Relaxed structures: HfIr6Si4

One point defect at a time was put into HfIr6Si4: Si vacancy (6-fold site); Hf-on-Ir antisite (11-fold site). The perfect cell has 33 atoms. Its lattice was held, and the atoms relaxed.

HfIr6Si4 (P-6m2), relaxed in r2SCAN:
{"group": "P-6m2", "cell": {"a": 6.962, "c": 3.764}, "sites": [["Hf", "1a", 0, 0, 0], ["Ir", "3j", 0.5325, 0.065, 0], ["Ir", "3k", 0.193, 0.386, 0.5], ["Si", "1c", "1/3", "2/3", 0], ["Si", "3k", 0.3926, 0.1963, 0.5]]}

HfIr6Si4 (P-6m2), relaxed in PBEsol:
{"group": "P-6m2", "cell": {"a": 6.94, "c": 3.758}, "sites": [["Hf", "1a", 0, 0, 0], ["Ir", "3j", 0.5325, 0.065, 0], ["Ir", "3k", 0.1935, 0.3869, 0.5], ["Si", "1c", "1/3", "2/3", 0], ["Si", "3k", 0.393, 0.1965, 0.5]]}

A neutral Si vacancy (6-fold site) in HfIr6Si4 (P-6m2), 33-atom cell, relaxed in r2SCAN:
32
Lattice="6.9615 0 3.7636 -3.4808 6.0288 3.7636 -3.4808 -6.0288 3.7636" pbc="T T T"
Ir -1.349 -3.225 3.759
Si -3.467 -2.022 3.789
Hf 0.051 -0.029 3.764
Ir -3.479 0.389 3.768
Ir 3.534 0.381 3.761
Ir -2.076 2.818 3.759
Ir 2.119 2.781 3.769
Si -1.331 -4.861 5.627
Ir -4.947 -1.163 5.645
Ir -1.975 -1.198 5.625
Ir 2.063 -1.208 5.629
Si -2.052 1.171 5.617
Ir 0.012 2.313 5.617
Si -3.449 3.694 5.626
Si 3.485 3.674 5.636
Ir 1.457 4.867 5.64
Ir -3.431 -3.719 5.665
Ir 3.475 -3.695 5.651
Si 0.064 -2.446 5.664
Ir 4.964 -1.167 5.674
Si 2.038 1.14 5.665
Si -4.92 1.174 5.655
Si 4.921 1.192 5.673
Ir -1.403 4.847 5.661
Hf 3.09 -5.809 7.313
Ir 1.441 -3.26 7.525
Si -3.463 -2.015 7.501
Ir -3.418 0.382 7.529
Ir -2.044 2.777 7.53
Ir 2.084 2.816 7.527
Si 0.002 4.018 7.527
Hf -0.386 0.228 7.742

A neutral Si vacancy (6-fold site) in HfIr6Si4 (P-6m2), 33-atom cell, relaxed in PBEsol:
32
Lattice="6.9398 0 3.7578 -3.4699 6.01 3.7578 -3.4699 -6.01 3.7578" pbc="T T T"
Ir 3.521 0.384 3.749
Ir -1.35 -3.21 3.751
Si -3.461 -2.017 3.78
Si 3.468 -2.002 3.758
Hf 0.042 -0.025 3.758
Ir -3.467 0.389 3.764
Ir -2.07 2.808 3.752
Ir 2.105 2.775 3.764
Si -1.329 -4.839 5.618
Ir 3.452 -3.688 5.643
Ir -4.932 -1.159 5.637
Ir -1.979 -1.194 5.621
Ir 2.05 -1.2 5.627
Si -4.901 1.179 5.647
Si -2.043 1.171 5.618
Ir 0.011 2.32 5.613
Si -3.443 3.676 5.619
Si 3.468 3.655 5.627
Ir -1.406 4.834 5.647
Ir 1.45 4.865 5.631
Ir -3.426 -3.699 5.653
Si 0.056 -2.439 5.655
Ir 4.936 -1.169 5.66
Si 2.034 1.143 5.654
Si 4.904 1.184 5.655
Hf 3.138 -5.825 7.317
Ir 1.431 -3.254 7.508
Si -3.453 -2.004 7.494
Ir -3.406 0.388 7.523
Ir -2.042 2.769 7.525
Ir 2.075 2.809 7.516
Hf -0.326 0.195 7.714

A neutral Hf-on-Ir antisite (11-fold site) in HfIr6Si4 (P-6m2), 33-atom cell, relaxed in r2SCAN:
33
Lattice="6.9615 0 3.7636 -3.4808 6.0288 3.7636 -3.4808 -6.0288 3.7636" pbc="T T T"
Ir -3.452 0.408 3.749
Hf -1.425 -3.197 3.764
Ir 1.289 -3.131 3.763
Hf -0.032 0.023 3.79
Ir 3.538 0.369 3.757
Ir -2.031 2.78 3.77
Si -3.392 3.774 5.548
Si 1.4 -4.832 5.612
Ir -3.448 -3.704 5.594
Ir 3.485 -3.719 5.649
Ir -1.999 -1.159 5.642
Ir 2.074 -1.136 5.615
Si -4.98 1.049 5.553
Si 2.067 1.201 5.637
Si 4.938 1.168 5.645
Ir -1.378 4.815 5.645
Ir 1.487 4.865 5.61
Si -1.484 -4.978 5.743
Si 0.082 -2.241 5.738
Ir -4.941 -1.228 5.676
Ir 4.964 -1.191 5.697
Si -2.077 1.203 5.679
Ir 0.011 2.308 5.68
Si 3.475 3.638 5.654
Hf 3.445 -6.013 7.5
Ir -1.38 -3.246 7.481
Ir 1.401 -3.243 7.542
Si -3.448 -2.029 7.516
Si 3.307 -1.909 7.527
Hf -0.047 0.027 7.527
Ir -3.605 0.449 7.528
Si 0.033 4.001 7.538
Ir 2.121 2.818 7.573

A neutral Hf-on-Ir antisite (11-fold site) in HfIr6Si4 (P-6m2), 33-atom cell, relaxed in PBEsol:
33
Lattice="6.9398 0 3.7578 -3.4699 6.01 3.7578 -3.4699 -6.01 3.7578" pbc="T T T"
Ir -3.443 0.409 3.744
Hf -1.421 -3.186 3.758
Ir 1.291 -3.123 3.757
Hf -0.018 0.02 3.78
Ir 3.522 0.368 3.753
Ir -2.027 2.776 3.763
Si -4.96 1.056 5.548
Si -3.388 3.754 5.546
Si 1.395 -4.816 5.604
Ir -3.443 -3.686 5.588
Ir 3.471 -3.698 5.641
Ir -2.001 -1.157 5.633
Ir 2.069 -1.136 5.608
Si 2.062 1.198 5.63
Si 4.921 1.166 5.637
Si 3.464 3.626 5.643
Ir -1.373 4.8 5.637
Ir 1.476 4.848 5.603
Si -1.475 -4.953 5.728
Si 0.076 -2.243 5.725
Ir -4.922 -1.224 5.665
Ir 4.94 -1.186 5.686
Si -2.072 1.2 5.67
Ir 0.009 2.307 5.671
Ir -1.378 -3.236 7.472
Ir 1.394 -3.233 7.529
Si -3.437 -2.02 7.504
Si 3.308 -1.91 7.516
Hf -0.036 0.021 7.516
Ir -3.59 0.444 7.517
Si 0.031 3.987 7.527
Ir 2.113 2.811 7.559
Hf -0.026 0.005 11.251
